Relaxed structures from a DFT study of interstitial Na at the coherent twin boundary on (111) in InAs (F-43m)

They can include metastable forms and reference structures, such as a clean host or a free molecule. Learned potentials proposed many of the starting structures, and made any amorphous part.

A guest at one site (As120In120Na, charge +1), relaxed in r2SCAN:
241
Lattice="12.9594 -7.4821 0 0 14.9643 0 0 0 35.287" pbc="T T T"
In 6.483 -3.742 0
In 10.798 -3.739 -0.002
In 0 0.001 -0.003
In 4.321 0.001 -0.002
In 2.161 3.744 -0.002
In 6.476 3.74 0
In 10.799 3.74 -0.002
In 0 7.487 0
In 8.638 7.483 -0.002
In 2.16 11.223 -0.002
As 6.481 -3.741 2.641
As 10.799 -3.739 2.64
As 0 0.001 2.639
As 4.32 0.002 2.64
As 8.639 0.001 2.638
As 2.16 3.743 2.64
As 6.478 3.741 2.641
As 10.799 3.741 2.64
As 0 7.485 2.641
As 4.32 7.483 2.638
As 8.639 7.484 2.64
As 2.16 11.224 2.64
In 8.641 -4.987 3.52
In 2.161 -1.246 3.516
In 6.481 -1.246 3.517
In 10.8 -1.245 3.517
In 0 2.496 3.516
In 4.319 2.495 3.52
In 8.639 2.495 3.517
In 2.16 6.237 3.517
In 6.479 6.236 3.517
In 10.799 6.236 3.516
In 0 9.978 3.52
In 4.32 9.977 3.517
As 8.64 -4.987 6.162
As 2.161 -1.246 6.159
As 6.48 -1.246 6.16
As 10.8 -1.246 6.16
As 0.001 2.496 6.159
As 4.32 2.495 6.163
As 8.64 2.495 6.16
As 2.16 6.236 6.16
As 6.48 6.236 6.16
As 10.799 6.236 6.159
As 0.001 9.978 6.162
As 4.32 9.977 6.16
In 10.802 -6.234 7.04
In 4.321 -2.493 7.042
In 8.641 -2.492 7.042
In 2.16 1.248 7.04
In 6.481 1.248 7.042
In 10.8 1.248 7.042
In 0.001 4.99 7.042
In 4.321 4.99 7.042
In 8.64 4.99 7.042
In 2.161 8.73 7.042
In 6.48 8.73 7.042
In 0.001 12.473 7.04
As 10.802 -6.235 9.695
As 4.321 -2.493 9.698
As 8.64 -2.492 9.697
As 2.159 1.247 9.695
As 6.482 1.248 9.697
As 10.8 1.247 9.697
As 0.001 4.989 9.698
As 4.321 4.99 9.697
As 8.64 4.989 9.698
As 2.161 8.729 9.697
As 6.479 8.73 9.697
As 0.001 12.473 9.695
In 8.642 -4.989 10.564
In 2.16 -1.247 10.57
In 6.479 -1.246 10.572
In 10.8 -1.248 10.572
In 0 2.495 10.57
In 4.319 2.494 10.564
In 8.641 2.495 10.572
In 2.161 6.235 10.572
In 6.481 6.236 10.572
In 10.8 6.235 10.57
In 0 9.978 10.564
In 4.319 9.977 10.572
As 8.645 -4.99 13.21
As 2.161 -1.246 13.219
As 6.48 -1.246 13.221
As 10.801 -1.248 13.221
As 0.001 2.494 13.219
As 4.317 2.492 13.211
As 8.642 2.495 13.221
As 2.161 6.234 13.22
As 6.482 6.236 13.221
As 10.801 6.236 13.218
As 0.001 9.981 13.211
As 4.32 9.977 13.221
In 6.487 -3.744 14.081
In 10.8 -3.744 14.091
In 0.001 0 14.091
In 4.318 0.002 14.091
In 8.64 0 14.091
In 2.161 3.739 14.091
In 6.474 3.738 14.082
In 10.803 3.742 14.091
In 0.001 7.489 14.082
In 4.321 7.482 14.091
In 8.643 7.484 14.091
In 2.158 11.224 14.091
As 6.498 -3.751 16.73
As 10.797 -3.747 16.744
As 0.001 0 16.743
As 4.317 0.006 16.744
As 8.641 0 16.743
As 2.164 3.735 16.744
As 6.463 3.731 16.73
As 10.807 3.741 16.744
As 0.001 7.503 16.73
As 4.321 7.482 16.743
As 8.644 7.488 16.744
As 2.154 11.224 16.744
In 10.806 -6.238 17.63
In 4.333 -2.502 17.564
In 8.644 -2.49 17.622
In 2.155 1.243 17.63
In 6.482 1.242 17.622
In 10.795 1.248 17.621
In 0.001 5.002 17.564
In 4.317 4.992 17.622
In 8.628 4.981 17.564
In 2.166 8.73 17.622
In 6.479 8.724 17.621
In 0.001 12.477 17.63
As 4.447 -2.568 20.218
As 8.513 4.915 20.218
As 0.001 5.134 20.218
As 10.819 -6.246 20.289
As 8.661 -2.505 20.271
As 2.141 1.236 20.289
As 6.461 1.234 20.271
As 10.799 1.27 20.271
As 4.3 4.977 20.272
As 6.5 8.717 20.271
As 2.161 8.752 20.271
As 0.001 12.492 20.29
In 2.347 -1.355 21.085
In 0 2.709 21.085
In 10.613 6.127 21.085
In 8.651 -4.995 21.172
In 6.528 -1.242 21.177
In 10.771 -1.208 21.177
In 8.62 2.449 21.177
In 4.309 2.487 21.172
In 6.432 6.24 21.177
In 2.189 6.274 21.177
In 4.339 9.931 21.177
In 0 9.988 21.172
Na 0 0 22.053
As 8.642 -4.989 23.811
As 2.144 -1.238 23.793
As 6.479 -1.249 23.814
As 10.801 -1.247 23.813
As 0 2.475 23.793
As 4.318 2.493 23.811
As 8.639 2.495 23.814
As 2.159 6.235 23.814
As 6.48 6.234 23.813
As 10.815 6.244 23.793
As 0 9.978 23.812
As 4.321 9.977 23.814
In 6.482 -3.743 24.704
In 10.802 -3.744 24.697
In 4.316 -0.002 24.698
In 8.639 -0.001 24.71
In 2.157 3.738 24.697
In 6.477 3.739 24.704
In 10.8 3.745 24.697
In 0 7.485 24.704
In 4.32 7.481 24.71
In 8.643 7.481 24.697
In 2.159 11.227 24.697
In 0 -0.001 24.932
As 10.797 -3.738 27.347
As 4.323 0 27.348
As 2.162 3.744 27.347
As 10.797 3.738 27.348
As 8.635 7.483 27.348
As 2.161 11.22 27.348
As 6.481 -3.742 27.352
As 8.639 0 27.356
As 6.477 3.74 27.352
As 0 7.485 27.352
As 4.319 7.482 27.356
As 0 0 27.513
In 8.64 -4.988 28.239
In 6.482 -1.249 28.238
In 10.801 -1.243 28.238
In 4.319 2.494 28.239
In 8.636 2.494 28.238
In 2.159 6.239 28.238
In 6.477 6.233 28.238
In 0 9.978 28.239
In 4.323 9.976 28.238
In 2.203 -1.272 28.273
In 0 2.545 28.272
In 10.756 6.21 28.272
As 8.638 -4.987 30.877
As 2.166 -1.251 30.903
As 6.479 -1.247 30.877
As 10.799 -1.246 30.877
As -0.001 2.503 30.903
As 4.32 2.495 30.877
As 8.638 2.495 30.877
As 2.158 6.236 30.877
As 6.479 6.235 30.877
As 10.791 6.231 30.903
As -0.001 9.975 30.877
As 4.319 9.977 30.877
In 10.794 -6.231 31.767
In 4.329 -2.499 31.774
In 8.64 -2.492 31.76
In 6.48 1.246 31.76
In 10.798 1.248 31.76
In 2.165 1.251 31.768
In -0.001 5 31.774
In 4.319 4.99 31.76
In 8.63 4.983 31.774
In 2.161 8.73 31.76
In 6.479 8.729 31.76
In -0.001 12.465 31.768
As 10.798 -6.234 34.407
As 4.322 -2.495 34.412
As 8.639 -2.493 34.401
As 2.16 1.248 34.407
As 6.479 1.248 34.401
As 10.799 1.248 34.401
As -0.001 4.993 34.412
As 4.319 4.989 34.401
As 8.636 4.987 34.412
As 2.159 8.73 34.401
As 6.479 8.73 34.401
As -0.001 12.47 34.407
In 8.639 0.001 35.282
In 4.32 7.483 35.282

A guest at one site (As120In120Na, charge +1), relaxed in r2SCAN:
241
Lattice="12.9594 -7.4821 0 0 14.9643 0 0 0 35.287" pbc="T T T"
As 6.484 -3.743 2.627
As 10.802 -3.741 2.631
As 0.001 0 2.634
As 4.319 -0.001 2.631
As 8.64 0 2.613
As 2.16 3.741 2.631
As 6.477 3.739 2.627
As 10.8 3.743 2.631
As 0.001 7.486 2.627
As 4.321 7.482 2.613
As 8.642 7.482 2.631
As 2.161 11.225 2.631
In 8.643 -4.989 3.505
In 2.161 -1.246 3.508
In 6.486 -1.246 3.491
In 10.797 -1.243 3.491
In 0.001 2.494 3.508
In 4.319 2.493 3.505
In 8.639 2.49 3.491
In 2.164 6.239 3.491
In 6.476 6.236 3.491
In 10.801 6.236 3.508
In 0.001 9.979 3.505
In 4.323 9.972 3.491
As 6.493 -1.243 6.139
As 10.79 -1.238 6.138
As 8.637 2.481 6.138
As 2.17 6.244 6.139
As 6.468 6.24 6.139
As 4.323 9.963 6.138
As 8.642 -4.989 6.157
As 2.157 -1.245 6.162
As 0.001 2.49 6.162
As 4.319 2.493 6.157
As 10.804 6.237 6.162
As 0.001 9.979 6.157
In 10.797 -6.233 7.048
In 4.333 -2.501 6.977
In 8.644 -2.495 7.033
In 2.165 1.25 7.048
In 6.478 1.245 7.033
In 10.8 1.251 7.033
In 0.001 5.003 6.977
In 4.317 4.988 7.033
In 8.628 4.982 6.977
In 2.162 8.733 7.033
In 6.484 8.727 7.033
In 0.001 12.467 7.048
As 4.449 -2.568 9.641
As 8.511 4.914 9.64
As 0 5.137 9.641
As 10.819 -6.246 9.715
As 8.661 -2.504 9.692
As 2.141 1.236 9.715
As 6.461 1.234 9.692
As 10.798 1.27 9.692
As 4.299 4.978 9.692
As 6.499 8.717 9.692
As 2.162 8.752 9.692
As 0 12.493 9.715
In 2.349 -1.356 10.509
In 0 2.712 10.509
In 10.611 6.126 10.508
In 8.649 -4.994 10.592
In 6.528 -1.241 10.6
In 10.77 -1.208 10.599
In 8.62 2.449 10.599
In 4.31 2.488 10.592
In 6.431 6.241 10.599
In 2.189 6.274 10.6
In 4.339 9.931 10.599
In 0 9.988 10.592
Na 0 0 11.468
As 8.639 -4.987 13.232
As 2.145 -1.238 13.216
As 6.479 -1.247 13.237
As 10.8 -1.247 13.236
As 0 2.477 13.216
As 4.321 2.495 13.232
As 8.64 2.495 13.237
As 2.159 6.235 13.237
As 6.481 6.235 13.236
As 10.815 6.244 13.216
As 0 9.975 13.232
As 4.32 9.977 13.237
In 6.48 -3.741 14.121
In 10.799 -3.745 14.114
In 4.316 0.003 14.114
In 8.639 0 14.127
In 2.16 3.737 14.114
In 6.479 3.741 14.121
In 10.803 3.743 14.114
In 0 7.483 14.121
In 4.32 7.482 14.127
In 8.643 7.485 14.114
In 2.156 11.225 14.114
In 0 0 14.346
As 6.479 -3.741 16.761
As 10.801 -3.736 16.756
As 4.323 -0.004 16.756
As 8.639 0 16.765
As 2.158 3.746 16.756
As 6.48 3.741 16.761
As 10.794 3.74 16.756
As 0 7.482 16.761
As 4.32 7.482 16.765
As 8.636 7.478 16.756
As 2.165 11.222 16.756
As 0 0 16.92
In 8.637 -2.494 17.646
In 6.481 1.248 17.646
In 10.799 1.245 17.646
In 4.321 4.988 17.646
In 2.159 8.727 17.646
In 6.478 8.73 17.646
In 10.755 -6.21 17.679
In 4.321 -2.495 17.651
In 2.203 1.272 17.679
In 0 4.99 17.651
In 8.637 4.987 17.651
In 0 12.419 17.679
As 10.791 -6.231 20.311
As 4.321 -2.495 20.289
As 8.639 -2.495 20.287
As 6.479 1.247 20.287
As 10.799 1.247 20.287
As 2.167 1.251 20.311
As 0 4.99 20.289
As 4.319 4.987 20.287
As 8.638 4.987 20.289
As 2.159 8.729 20.287
As 6.48 8.729 20.287
As 0 12.461 20.311
In 8.63 -4.983 21.183
In 2.164 -1.25 21.176
In 6.481 -1.246 21.17
In 10.797 -1.247 21.17
In -0.001 2.499 21.176
In 4.328 2.499 21.183
In 8.639 2.492 21.17
In 2.161 6.235 21.17
In 6.477 6.236 21.17
In 10.794 6.232 21.176
In -0.001 9.965 21.183
In 4.319 9.974 21.17
As 8.636 -4.987 23.82
As 2.16 -1.248 23.815
As 6.48 -1.247 23.81
As 10.799 -1.247 23.81
As 0 2.494 23.815
As 4.323 2.495 23.82
As 8.639 2.493 23.81
As 2.16 6.235 23.81
As 6.479 6.235 23.81
As 10.798 6.234 23.815
As -0.001 9.972 23.82
As 4.319 9.975 23.81
In 6.475 -3.74 24.7
In 10.798 -3.74 24.699
In -0.001 -0.001 24.699
In 4.32 -0.001 24.699
In 8.639 -0.001 24.697
In 2.159 3.742 24.699
In 6.482 3.742 24.7
In 10.798 3.739 24.699
In -0.001 7.477 24.7
In 4.319 7.481 24.698
In 8.637 7.481 24.699
In 2.16 11.221 24.698
As 10.8 -3.741 27.349
As 0 0 27.35
As 4.32 -0.001 27.349
As 8.64 0 27.349
As 2.16 3.741 27.349
As 10.799 3.741 27.349
As 4.32 7.482 27.349
As 8.639 7.481 27.349
As 2.161 11.223 27.349
As 6.479 -3.741 27.351
As 6.481 3.741 27.351
As 0 7.481 27.351
In 8.64 -4.988 28.225
In 2.161 -1.247 28.227
In 6.48 -1.247 28.228
In 10.8 -1.247 28.228
In 0 2.494 28.227
In 4.32 2.494 28.225
In 8.64 2.494 28.228
In 2.161 6.235 28.228
In 6.48 6.235 28.228
In 10.8 6.235 28.227
In 0 9.976 28.225
In 4.32 9.976 28.228
As 8.641 -4.989 30.868
As 2.16 -1.248 30.871
As 6.48 -1.248 30.871
As 10.8 -1.247 30.871
As 0 2.494 30.871
As 4.319 2.493 30.868
As 8.639 2.494 30.871
As 2.16 6.235 30.871
As 6.48 6.234 30.871
As 10.799 6.235 30.871
As 0 9.977 30.868
As 4.321 9.976 30.871
In 10.801 -6.236 31.747
In 4.321 -2.494 31.747
In 8.641 -2.496 31.744
In 2.16 1.247 31.746
In 6.479 1.247 31.744
In 10.801 1.248 31.744
In 0.001 4.988 31.747
In 4.32 4.986 31.744
In 8.64 4.988 31.747
In 2.16 8.73 31.744
In 6.482 8.729 31.744
In 0.001 12.471 31.747
As 10.801 -6.236 34.394
As 4.321 -2.495 34.394
As 8.642 -2.497 34.39
As 2.16 1.246 34.394
As 6.477 1.247 34.39
As 10.801 1.25 34.39
As 0.001 4.989 34.394
As 4.319 4.986 34.39
As 8.639 4.988 34.394
As 2.159 8.732 34.39
As 6.483 8.729 34.39
As 0.001 12.471 34.394
In 6.483 -3.742 35.265
In 10.802 -3.742 35.268
In 0.001 0 35.27
In 4.319 0 35.268
In 8.641 0 35.254
In 2.16 3.74 35.268
In 6.479 3.74 35.265
In 10.801 3.743 35.268
In 0.001 7.484 35.265
In 4.321 7.482 35.254
In 8.642 7.482 35.268
In 2.161 11.225 35.268

A guest at one site (As120In120Na, charge +1), relaxed in r2SCAN:
241
Lattice="12.9594 -7.4821 0 0 14.9643 0 0 0 35.287" pbc="T T T"
As 6.479 -3.741 2.625
As 10.797 -3.738 2.624
As 0.001 0.001 2.627
As 4.32 0.001 2.627
As 8.64 0.002 2.625
As 2.161 3.742 2.627
As 6.484 3.744 2.624
As 10.801 3.741 2.625
As 0 7.482 2.625
As 4.321 7.482 2.625
As 8.64 7.484 2.625
As 2.161 11.22 2.624
In 8.639 -4.987 3.499
In 12.957 -4.985 3.493
In 6.482 -1.247 3.496
In 10.799 -1.245 3.499
In 4.325 2.497 3.493
In 8.642 2.496 3.499
In 2.161 6.237 3.496
In 6.482 6.237 3.499
In 10.799 6.235 3.496
In 0.001 9.975 3.499
In 4.321 9.975 3.499
In 2.161 13.714 3.493
As 8.636 -4.985 6.147
As 12.948 -4.98 6.144
As 6.484 -1.249 6.145
As 10.796 -1.244 6.147
As 4.333 2.502 6.144
As 8.644 2.497 6.147
As 2.161 6.24 6.145
As 6.484 6.238 6.147
As 10.796 6.234 6.145
As 0.001 9.973 6.147
As 4.321 9.972 6.147
As 2.161 13.704 6.144
In 4.329 -2.499 7.021
In 8.642 -2.494 7.033
In 2.161 1.248 6.955
In 6.49 1.243 7.021
In 10.801 1.248 7.032
In 0 4.999 7.02
In 4.321 4.999 7.021
In 8.639 4.988 7.032
In 12.952 4.984 7.021
In 2.161 8.732 7.032
In 6.481 8.73 7.032
In 10.792 8.726 7.021
As 2.16 1.247 9.629
As 8.637 -2.492 9.692
As 12.953 -2.464 9.681
As 6.509 1.239 9.681
As 10.8 1.247 9.691
As 4.327 5.018 9.681
As 8.643 4.99 9.692
As 12.938 4.968 9.681
As 2.16 8.726 9.692
As 6.48 8.73 9.692
As 10.771 8.721 9.681
As 4.342 12.45 9.681
In 12.893 -4.949 10.526
In 4.386 2.532 10.525
In 2.16 13.641 10.526
In 8.626 -4.98 10.577
In 6.481 -1.248 10.579
In 10.786 -1.239 10.577
In 8.653 2.502 10.577
In 2.16 6.237 10.579
In 6.493 6.243 10.577
In 10.798 6.234 10.58
In 0 9.961 10.577
In 4.319 9.961 10.578
Na 2.16 1.247 12.343
As 12.904 -4.956 13.25
As 6.506 -1.262 13.224
As 10.8 -1.236 13.223
As 4.375 2.526 13.25
As 8.649 2.489 13.223
As 12.95 2.489 13.223
As 6.48 6.246 13.223
As 10.773 6.22 13.224
As 2.16 6.266 13.224
As 4.329 9.971 13.223
As 8.63 9.971 13.223
As 2.16 13.653 13.25
In 10.735 -3.704 14.146
In 8.647 0.005 14.127
In 12.952 0.005 14.127
In 10.799 3.733 14.127
In 6.543 3.778 14.146
In 4.327 7.486 14.127
In 8.632 7.487 14.127
In 2.16 11.15 14.146
In 6.479 11.215 14.127
In 4.384 -0.037 14.17
In 2.16 3.815 14.17
In 12.895 7.445 14.17
As 6.482 -3.743 16.765
As 10.796 -3.739 16.778
As 4.326 -0.004 16.793
As 8.643 -0.001 16.765
As 2.16 3.749 16.793
As 6.482 3.743 16.778
As 10.797 3.739 16.765
As -0.001 7.486 16.765
As 4.32 7.486 16.765
As 8.636 7.481 16.765
As 12.953 7.479 16.793
As 2.16 11.22 16.778
In 8.635 -2.491 17.659
In 12.952 -2.483 17.661
In 2.159 1.247 17.656
In 6.492 1.248 17.661
In 10.799 1.247 17.655
In 4.326 4.999 17.661
In 8.644 4.991 17.659
In 12.953 4.976 17.661
In 2.159 8.724 17.659
In 6.479 8.729 17.655
In 10.786 8.73 17.661
In 4.325 12.458 17.661
As 10.797 -6.234 20.297
As 8.638 -2.493 20.296
As 12.957 -2.493 20.297
As 2.159 1.247 20.293
As 6.481 1.248 20.297
As 10.799 1.247 20.293
As 4.321 4.99 20.297
As 8.64 4.989 20.296
As 2.16 8.728 20.296
As 6.479 8.729 20.293
As -0.001 12.468 20.298
As 4.32 12.468 20.298
In 8.636 -4.987 21.178
In 12.958 -4.988 21.176
In 2.159 -1.248 21.176
In 6.479 -1.247 21.178
In 10.797 -1.246 21.178
In 4.32 2.494 21.176
In 8.641 2.495 21.178
In 2.159 6.235 21.178
In 6.481 6.237 21.178
In 10.799 6.235 21.178
In -0.001 9.973 21.178
In 4.319 9.973 21.179
As 8.638 -4.988 23.816
As 2.159 -1.247 23.814
As 6.479 -1.247 23.816
As 10.798 -1.247 23.816
As 0 2.494 23.814
As 4.319 2.494 23.814
As 8.64 2.494 23.816
As 2.159 6.235 23.816
As 6.48 6.235 23.816
As 10.799 6.235 23.816
As -0.001 9.975 23.816
As 4.319 9.976 23.816
In 6.478 -3.741 24.701
In 10.799 -3.741 24.7
In -0.001 0 24.7
In 4.319 0 24.7
In 8.638 0 24.701
In 2.159 3.74 24.7
In 6.479 3.741 24.7
In 10.799 3.741 24.701
In -0.001 7.481 24.701
In 4.319 7.481 24.701
In 8.639 7.482 24.701
In 2.159 11.223 24.7
As 10.8 -3.741 27.35
As 0 0 27.35
As 4.32 0 27.35
As 2.16 3.741 27.35
As 6.479 3.741 27.35
As 2.16 11.224 27.35
As 6.48 -3.741 27.351
As 8.639 0 27.351
As 10.799 3.741 27.351
As 0 7.482 27.351
As 4.32 7.482 27.351
As 8.64 7.482 27.351
In 8.64 -4.987 28.228
In 2.16 -1.246 28.227
In 6.48 -1.246 28.228
In 10.8 -1.247 28.228
In 0 2.495 28.227
In 4.32 2.494 28.227
In 8.64 2.495 28.228
In 2.16 6.235 28.228
In 6.48 6.235 28.228
In 10.8 6.236 28.228
In 0.001 9.977 28.228
In 4.32 9.977 28.228
As 8.64 -4.988 30.87
As 2.16 -1.247 30.87
As 6.479 -1.247 30.87
As 10.8 -1.247 30.87
As 0 2.494 30.87
As 4.32 2.494 30.87
As 8.639 2.494 30.87
As 2.16 6.235 30.87
As 6.48 6.235 30.87
As 10.8 6.236 30.87
As 0 9.977 30.87
As 4.32 9.977 30.87
In 10.8 -6.235 31.745
In 4.32 -2.493 31.745
In 8.64 -2.493 31.745
In 2.16 1.248 31.746
In 6.48 1.248 31.745
In 10.8 1.248 31.745
In 0 4.988 31.745
In 4.32 4.988 31.745
In 8.64 4.989 31.745
In 2.16 8.729 31.745
In 6.48 8.73 31.745
In 0 12.471 31.745
As 10.8 -6.234 34.391
As 4.32 -2.493 34.391
As 8.639 -2.493 34.39
As 2.16 1.248 34.391
As 6.48 1.248 34.391
As 10.8 1.248 34.39
As 0 4.988 34.391
As 4.32 4.988 34.391
As 8.641 4.989 34.39
As 2.16 8.729 34.39
As 6.48 8.73 34.39
As 0.001 12.471 34.391
In 6.48 -3.741 35.264
In 10.799 -3.74 35.263
In 0.001 0.001 35.265
In 4.32 0.001 35.265
In 8.64 0.001 35.264
In 2.161 3.742 35.265
In 6.481 3.742 35.264
In 10.801 3.742 35.264
In 0 7.483 35.264
In 4.321 7.483 35.264
In 8.64 7.483 35.264
In 2.161 11.223 35.263

A guest at one site (As120In120Na, charge +1), relaxed in r2SCAN:
241
Lattice="12.9594 -7.4821 0 0 14.9643 0 0 0 35.287" pbc="T T T"
As 6.483 -3.742 2.632
As 10.778 -3.72 2.621
As 0.001 0.001 2.57
As 4.349 0.009 2.621
As 8.64 0.001 2.631
As 6.478 3.74 2.632
As 10.794 3.713 2.621
As 2.183 3.762 2.621
As 0.001 7.486 2.632
As 4.321 7.483 2.631
As 8.612 7.492 2.621
As 2.167 11.195 2.621
In 8.639 -4.986 3.52
In 2.228 -1.285 3.466
In 6.494 -1.254 3.518
In 10.801 -1.231 3.518
In 4.323 2.496 3.52
In 8.627 2.487 3.518
In 0.001 2.572 3.466
In 6.467 6.228 3.518
In 10.734 6.198 3.466
In 2.161 6.252 3.518
In 0.001 9.975 3.52
In 4.334 9.969 3.518
Na 0.001 0.001 5.286
As 8.614 -4.972 6.165
As 2.217 -1.278 6.19
As 6.49 -1.24 6.163
As 10.791 -1.241 6.163
As 4.347 2.51 6.165
As 8.641 2.484 6.163
As 0.001 2.559 6.19
As 2.171 6.241 6.163
As 6.471 6.242 6.163
As 10.745 6.204 6.19
As 0.001 9.946 6.165
As 4.321 9.966 6.163
In 10.736 -6.197 7.116
In 4.385 -2.53 7.09
In 8.641 -2.484 7.073
In 6.488 1.244 7.073
In 10.793 1.244 7.073
In 2.226 1.285 7.116
In 4.321 4.998 7.073
In 8.577 4.952 7.09
In 0.001 5.063 7.09
In 2.169 8.726 7.073
In 6.474 8.726 7.073
In 0.001 12.397 7.116
As 10.794 -6.231 9.747
As 4.328 -2.498 9.73
As 8.641 -2.493 9.72
As 6.48 1.246 9.72
As 10.799 1.248 9.72
As 2.167 1.251 9.747
As 0 4.998 9.73
As 4.319 4.989 9.72
As 8.632 4.984 9.73
As 2.162 8.73 9.72
As 6.48 8.728 9.72
As 0 12.463 9.747
In 8.628 -4.981 10.618
In 2.168 -1.252 10.61
In 6.486 -1.245 10.612
In 10.795 -1.242 10.612
In 0 2.504 10.61
In 4.332 2.501 10.618
In 8.638 2.488 10.612
In 2.165 6.24 10.612
In 6.474 6.237 10.612
In 10.791 6.231 10.61
In 0 9.962 10.618
In 4.321 9.97 10.612
As 2.162 -1.248 13.246
As 6.481 -1.247 13.248
As 10.799 -1.246 13.248
As 0 2.497 13.246
As 8.639 2.493 13.248
As 2.161 6.236 13.248
As 6.479 6.236 13.248
As 10.798 6.234 13.246
As 4.321 9.975 13.248
As 8.637 -4.986 13.253
As 4.323 2.496 13.253
As 0 9.973 13.253
In 6.477 -3.74 14.133
In 10.799 -3.739 14.129
In 0 0 14.124
In 4.322 0 14.129
In 8.64 0 14.133
In 2.161 3.743 14.129
In 6.482 3.742 14.133
In 10.799 3.74 14.129
In 0 7.48 14.133
In 4.32 7.482 14.133
In 8.638 7.482 14.129
In 2.161 11.222 14.129
As 6.479 -3.741 16.771
As 10.8 -3.741 16.769
As 0 0 16.764
As 4.32 0 16.769
As 8.64 0 16.771
As 2.16 3.741 16.769
As 6.48 3.741 16.771
As 10.799 3.741 16.769
As 0 7.481 16.771
As 4.32 7.482 16.771
As 8.64 7.482 16.769
As 2.16 11.223 16.769
In 10.8 -6.236 17.647
In 8.639 -2.495 17.649
In 2.159 1.246 17.647
In 6.479 1.247 17.649
In 10.799 1.247 17.649
In 4.319 4.987 17.649
In 2.159 8.729 17.649
In 6.48 8.729 17.649
In 0 12.471 17.647
In 4.319 -2.494 17.65
In 0 4.987 17.65
In 8.64 4.988 17.65
As 10.799 -6.236 20.289
As 4.319 -2.494 20.291
As 8.639 -2.495 20.29
As 2.159 1.246 20.289
As 6.479 1.247 20.29
As 10.799 1.247 20.29
As 0 4.987 20.291
As 4.319 4.988 20.29
As 8.639 4.988 20.291
As 2.159 8.729 20.29
As 6.479 8.729 20.29
As 0 12.47 20.289
In 8.639 -4.989 21.167
In 2.159 -1.247 21.167
In 6.479 -1.248 21.168
In 10.799 -1.248 21.168
In -0.001 2.493 21.167
In 4.318 2.493 21.167
In 8.639 2.493 21.168
In 2.159 6.235 21.168
In 6.479 6.234 21.168
In 10.799 6.235 21.167
In -0.001 9.976 21.167
In 4.319 9.976 21.168
As 8.639 -4.989 23.81
As 2.159 -1.247 23.81
As 6.479 -1.247 23.81
As 10.799 -1.248 23.81
As -0.001 2.493 23.81
As 4.319 2.493 23.81
As 8.639 2.494 23.81
As 2.159 6.235 23.81
As 6.479 6.235 23.81
As 10.799 6.235 23.81
As -0.001 9.976 23.81
As 4.319 9.976 23.81
In 6.479 -3.742 24.69
In 10.799 -3.742 24.691
In -0.001 -0.001 24.692
In 4.318 -0.001 24.691
In 8.638 -0.001 24.691
In 2.159 3.74 24.691
In 6.479 3.74 24.69
In 10.798 3.741 24.691
In -0.001 7.481 24.69
In 4.319 7.481 24.691
In 8.639 7.481 24.691
In 2.159 11.223 24.691
As 6.479 -3.741 27.345
As 10.799 -3.741 27.345
As 0 0 27.346
As 4.319 0 27.345
As 8.639 0 27.345
As 2.16 3.741 27.345
As 6.48 3.741 27.345
As 10.8 3.741 27.345
As 0 7.481 27.345
As 4.32 7.482 27.345
As 8.64 7.482 27.345
As 2.16 11.223 27.345
In 8.639 -4.988 28.217
In 2.16 -1.247 28.219
In 6.48 -1.247 28.218
In 10.8 -1.247 28.218
In 0 2.495 28.219
In 4.321 2.495 28.217
In 8.64 2.494 28.218
In 2.16 6.235 28.218
In 6.48 6.236 28.218
In 10.8 6.235 28.219
In 0 9.976 28.217
In 4.32 9.976 28.218
As 8.637 -4.986 30.864
As 2.16 -1.247 30.866
As 6.479 -1.246 30.865
As 10.799 -1.248 30.865
As 0 2.495 30.866
As 4.323 2.496 30.864
As 8.641 2.494 30.865
As 2.16 6.234 30.865
As 6.48 6.236 30.865
As 10.799 6.235 30.866
As 0 9.973 30.864
As 4.318 9.976 30.865
In 10.797 -6.233 31.732
In 4.321 -2.494 31.738
In 8.638 -2.492 31.737
In 2.164 1.249 31.732
In 6.482 1.248 31.737
In 10.8 1.245 31.737
In 0 4.989 31.738
In 4.322 4.99 31.737
In 8.639 4.988 31.738
In 2.161 8.728 31.737
In 6.478 8.73 31.737
In 0 12.467 31.732
As 10.788 -6.228 34.384
As 4.323 -2.495 34.389
As 8.636 -2.491 34.387
As 6.484 1.25 34.387
As 10.8 1.243 34.387
As 2.172 1.254 34.384
As 0 4.992 34.389
As 4.324 4.991 34.387
As 8.637 4.987 34.389
As 2.161 8.725 34.387
As 6.476 8.732 34.387
As 0 12.457 34.384
In 0.001 0.001 35.193
In 6.483 -3.742 35.268
In 10.798 -3.732 35.256
In 4.329 -0.001 35.256
In 8.64 0.001 35.267
In 6.478 3.741 35.268
In 10.794 3.735 35.256
In 2.163 3.75 35.256
In 0.001 7.485 35.268
In 4.321 7.483 35.267
In 8.632 7.481 35.256
In 2.167 11.217 35.256
